Relaxed surfaces of Sb8Br16MgCd3Si2 (P-3m1)

Miller indices refer to the conventional cell with roughly a = 8.1 Å, c = 34.0 Å. A slab's termination, or an adsorbate's site, needn't be the most stable one. Unless it was free, the lattice is the bulk crystal's, which may come from another functional.

A (0001) slab (32 Br, 6 Cd, 2 Mg, 16 Sb and 4 Si atoms), relaxed in r2SCAN+rVV10 with the first 50 atoms held:
60
Lattice="8.0761 0 0 -4.0381 6.9941 0 0 0 51.9435" pbc="T T F"
Br 0 0 13.239
Br -1.969 3.526 13.297
Br 1.969 3.526 13.297
Br 0 6.937 13.297
Cd 2.02 1.166 14.793
Cd 6.056 1.166 14.793
Mg 0 4.663 14.786
Cd 4.038 4.662 14.793
Br 4.038 2.331 16.334
Br 0 2.396 16.295
Br -1.963 5.796 16.295
Br 1.963 5.796 16.295
Sb 0 0 19.632
Sb 4.038 0.001 19.637
Sb 2.02 3.497 19.637
Sb 6.056 3.497 19.637
Sb 0 2.33 21.265
Sb 4.038 2.331 21.269
Sb -2.02 5.829 21.265
Sb 2.02 5.829 21.265
Sb 2.018 1.165 24.396
Sb 6.058 1.165 24.396
Sb 0 4.663 24.392
Sb 4.038 4.664 24.396
Sb 0 0 26.029
Sb -2.018 3.498 26.024
Sb 2.018 3.498 26.024
Sb 0 6.993 26.024
Br 0 4.663 29.327
Br 2.075 1.198 29.366
Br 6.001 1.198 29.366
Br 4.038 4.598 29.366
Cd 0 2.333 30.869
Mg 4.038 2.331 30.875
Cd -2.018 5.828 30.869
Cd 2.018 5.828 30.869
Br 0 0 32.422
Br 4.038 0.057 32.364
Br 2.069 3.468 32.364
Br 6.007 3.468 32.364
Br 2.241 1.294 35.555
Br 5.835 1.294 35.555
Br 4.038 4.406 35.555
Br 0 4.663 35.726
Si 4.038 2.331 36.283
Si 0 4.663 37.919
Br 4.038 2.331 38.471
Br 0 2.596 38.664
Br -1.79 5.696 38.664
Br 1.79 5.696 38.664
Br 0 4.663 7.085
Si 0 4.663 9.277
Br 0 2.589 10.005
Br -1.796 5.699 10.005
Br 1.796 5.699 10.005
Br 2.246 1.297 41.825
Br 5.83 1.297 41.825
Br 4.038 4.4 41.825
Si 4.038 2.331 42.56
Br 4.038 2.331 44.751

A (0001) slab (32 Br, 6 Cd, 2 Mg, 16 Sb and 4 Si atoms), relaxed in r2SCAN+rVV10 with the first 40 atoms held:
60
Lattice="8.0761 0 0 -4.0381 6.9941 0 0 0 46.0473" pbc="T T F"
Br 0 0 13.432
Br -1.969 3.526 13.49
Br 1.969 3.526 13.49
Br 0 6.937 13.49
Cd 2.02 1.166 14.986
Cd 6.056 1.166 14.986
Mg 0 4.663 14.979
Cd 4.038 4.662 14.986
Br 4.038 2.331 16.527
Br 0 2.396 16.488
Br -1.963 5.796 16.488
Br 1.963 5.796 16.488
Sb 0 0 19.825
Sb 4.038 0.001 19.83
Sb 2.02 3.497 19.83
Sb 6.056 3.497 19.83
Sb 0 2.33 21.458
Sb 4.038 2.331 21.462
Sb -2.02 5.829 21.458
Sb 2.02 5.829 21.458
Sb 2.018 1.165 24.589
Sb 6.058 1.165 24.589
Sb 0 4.663 24.585
Sb 4.038 4.664 24.589
Sb 0 0 26.222
Sb -2.018 3.498 26.217
Sb 2.018 3.498 26.217
Sb 0 6.993 26.217
Br 0 4.663 29.52
Br 2.075 1.198 29.559
Br 6.001 1.198 29.559
Br 4.038 4.598 29.559
Cd 0 2.333 31.062
Mg 4.038 2.331 31.068
Cd -2.018 5.828 31.062
Cd 2.018 5.828 31.062
Br 0 0 32.615
Br 4.038 0.057 32.557
Br 2.069 3.468 32.557
Br 6.007 3.468 32.557
Br 2.248 1.298 7.18
Br 5.829 1.298 7.18
Br 4.038 4.399 7.18
Br 0 4.663 7.37
Si 4.038 2.331 7.92
Si 0 4.663 9.56
Br 4.038 2.331 10.114
Br 0 2.59 10.288
Br -1.795 5.699 10.288
Br 1.795 5.699 10.288
Br 2.243 1.295 35.759
Br 5.833 1.295 35.759
Br 4.038 4.405 35.759
Br 0 4.663 35.933
Si 4.038 2.331 36.488
Si 0 4.663 38.127
Br 4.038 2.331 38.678
Br 0 2.595 38.867
Br -1.79 5.696 38.867
Br 1.79 5.696 38.867
